Relaxed surfaces of WLu2Sn3Ru6 (Immm)

Miller indices refer to the conventional cell with roughly a = 4.5 Å, b = 13.6 Å, c = 6.4 Å. A slab's termination, or an adsorbate's site, needn't be the most stable one. Unless it was free, the lattice is the bulk crystal's, which may come from another functional.

A (010) slab (4 Lu, 12 Ru, 6 Sn and 2 W atoms), relaxed in r2SCAN:
24
Lattice="4.5332 0 0 0 6.451 0 0 0 26.7261" pbc="T T F"
Sn 0 3.225 7.471
Lu 0 0 7.662
Ru 2.267 1.816 7.949
Ru 2.267 4.635 7.949
Sn 2.267 0 9.954
Ru 0 1.742 9.952
W 2.267 3.225 9.986
Ru 0 4.709 9.952
Ru 2.267 1.682 12.142
Ru 2.267 4.769 12.142
Lu 0 0 12.19
Sn 0 3.225 12.295
Sn 2.267 0 14.431
Lu 2.267 3.225 14.536
Ru 0 1.543 14.584
Ru 0 4.908 14.584
W 0 0 16.74
Ru 2.267 1.484 16.774
Sn 0 3.225 16.772
Ru 2.267 4.967 16.774
Ru 0 1.41 18.777
Ru 0 5.041 18.777
Lu 2.267 3.225 19.064
Sn 2.267 0 19.255

A (100) slab (10 Lu, 30 Ru, 15 Sn and 5 W atoms), relaxed in r2SCAN:
60
Lattice="6.451 0 0 0 13.5868 0 0 0 24.3063" pbc="T T F"
Sn 3.225 0 7.374
Sn 3.225 4.364 7.463
Lu 0 4.586 7.511
Lu 0 9 7.511
Sn 3.225 9.223 7.463
Ru 1.559 2.08 7.706
Ru 4.892 2.08 7.706
Ru 1.559 11.507 7.706
Ru 4.892 11.507 7.706
Ru 1.871 6.793 7.829
Ru 4.58 6.793 7.829
W 0 0 7.869
Ru 1.469 0 9.926
Ru 4.982 0 9.926
Lu 3.225 2.233 9.867
Sn 0 2.398 9.882
Ru 1.676 4.617 9.858
Ru 4.775 4.617 9.858
Sn 0 6.793 9.863
W 3.225 6.793 9.9
Ru 1.676 8.969 9.858
Ru 4.775 8.969 9.858
Sn 0 11.189 9.882
Lu 3.225 11.354 9.867
W 0 0 12.153
Sn 3.225 0 12.153
Ru 1.532 2.149 12.153
Ru 4.919 2.149 12.153
Sn 3.225 4.45 12.153
Lu 0 4.568 12.153
Ru 1.739 6.793 12.153
Ru 4.712 6.793 12.153
Lu 0 9.019 12.153
Sn 3.225 9.137 12.153
Ru 1.532 11.438 12.153
Ru 4.919 11.438 12.153
Ru 1.469 0 14.38
Ru 4.982 0 14.38
Lu 3.225 2.233 14.44
Sn 0 2.398 14.424
Ru 1.676 4.617 14.449
Ru 4.775 4.617 14.449
Sn 0 6.793 14.443
W 3.225 6.793 14.406
Ru 1.676 8.969 14.449
Ru 4.775 8.969 14.449
Sn 0 11.189 14.424
Lu 3.225 11.354 14.44
W 0 0 16.437
Ru 1.871 6.793 16.478
Ru 4.58 6.793 16.478
Ru 1.559 2.08 16.6
Ru 4.892 2.08 16.6
Ru 1.559 11.507 16.6
Ru 4.892 11.507 16.6
Sn 3.225 4.364 16.843
Lu 0 4.586 16.796
Lu 0 9 16.796
Sn 3.225 9.223 16.843
Sn 3.225 0 16.932

A (011) slab (8 Lu, 24 Ru, 12 Sn and 4 W atoms), relaxed in r2SCAN:
48
Lattice="4.5332 0 0 0 15.0405 0 0 0 26.895" pbc="T T F"
Sn 2.267 6.156 7.692
Ru 0 0.852 8.542
Lu 0 4.005 8.529
Ru 2.267 8.646 8.456
Lu 2.267 11.795 8.582
Ru 0 6.785 9.15
Sn 0 9.65 9.419
Ru 2.267 14.485 9.365
Sn 2.267 2.103 9.505
Ru 2.267 4.812 10.039
Ru 0 12.502 10.044
W 2.267 7.495 10.488
W 0 14.983 10.676
Ru 2.267 10.212 10.919
Ru 0 2.633 10.995
Sn 0 5.411 11.503
Sn 2.267 12.949 11.56
Ru 0 8.155 11.815
Ru 2.267 0.659 11.976
Lu 0 10.919 12.404
Lu 2.267 3.401 12.506
Ru 2.267 6.212 12.856
Ru 0 13.725 12.943
Sn 2.267 8.896 13.381
Sn 0 1.391 13.514
Ru 0 4.075 14.039
Ru 2.267 11.603 13.951
Lu 0 6.886 14.389
Lu 2.267 14.409 14.491
Ru 0 9.628 14.919
Ru 2.267 2.132 15.08
Sn 0 12.378 15.335
Sn 2.267 4.876 15.392
Ru 2.267 7.654 15.9
Ru 0 0.075 15.976
W 2.267 10.345 16.219
W 0 2.792 16.407
Ru 0 5.476 16.856
Ru 2.267 12.825 16.851
Sn 0 8.184 17.39
Sn 2.267 0.638 17.476
Ru 0 10.842 17.53
Ru 2.267 3.502 17.745
Lu 0 13.533 18.313
Ru 0 1.641 18.439
Lu 2.267 6.282 18.366
Ru 2.267 9.435 18.352
Sn 0 4.131 19.202

A (132) slab (10 Lu, 30 Ru, 15 Sn and 5 W atoms), relaxed in r2SCAN:
60
Lattice="7.8544 0 0 0.0328 11.1271 0 0 0 24.547" pbc="T T F"
Sn 7.827 5.519 7.51
Sn 5.309 1.902 7.573
Lu 5.276 7.46 7.6
Sn 2.691 9.337 7.583
Lu 0.049 11.113 7.637
Ru 2.705 1.136 7.819
Ru 0.15 2.885 7.831
Ru 5.131 4.569 7.828
Ru 5.183 10.327 7.823
Ru 2.53 6.449 7.935
Ru 0.25 8.211 7.942
W 2.634 3.727 7.983
Ru 3.879 2.843 9.946
Ru 1.372 4.717 9.937
Sn 6.523 9.268 9.916
Lu 3.905 0.021 10.007
Sn 1.282 1.834 10.033
Lu 6.578 3.705 10.004
Sn 4.042 5.608 10.046
Ru 6.694 6.524 9.959
W 1.356 7.444 9.957
Ru 3.866 8.324 9.955
Ru 6.614 0.879 10.085
Ru 1.28 10.141 10.075
Ru 2.585 6.539 12.167
Ru 0.087 8.433 12.16
W 0 0 12.274
Ru 2.48 0.888 12.291
Sn 5.184 1.854 12.269
Lu 2.593 3.709 12.294
Sn 0.016 5.564 12.274
Lu 5.295 7.419 12.253
Sn 2.703 9.273 12.278
Ru 5.407 10.239 12.256
Ru 7.8 2.694 12.387
Ru 5.302 4.588 12.38
Ru 6.607 0.986 14.472
Sn 3.845 5.519 14.501
Lu 1.309 7.422 14.543
Sn 6.605 9.293 14.514
Ru 1.273 10.248 14.462
Lu 3.982 11.106 14.54
Sn 1.365 1.859 14.631
Ru 4.021 2.803 14.592
W 6.531 3.683 14.59
Ru 1.193 4.603 14.589
Ru 6.515 6.41 14.61
Ru 4.008 8.285 14.601
Ru 7.637 2.916 16.605
Ru 5.357 4.678 16.612
W 5.253 7.4 16.564
Ru 2.704 0.8 16.725
Ru 2.756 6.558 16.719
Ru 7.738 8.242 16.716
Ru 5.182 9.991 16.728
Lu 7.838 0.014 16.91
Lu 2.611 3.668 16.947
Sn 5.196 1.79 16.964
Sn 0.061 5.608 17.037
Sn 2.578 9.225 16.974
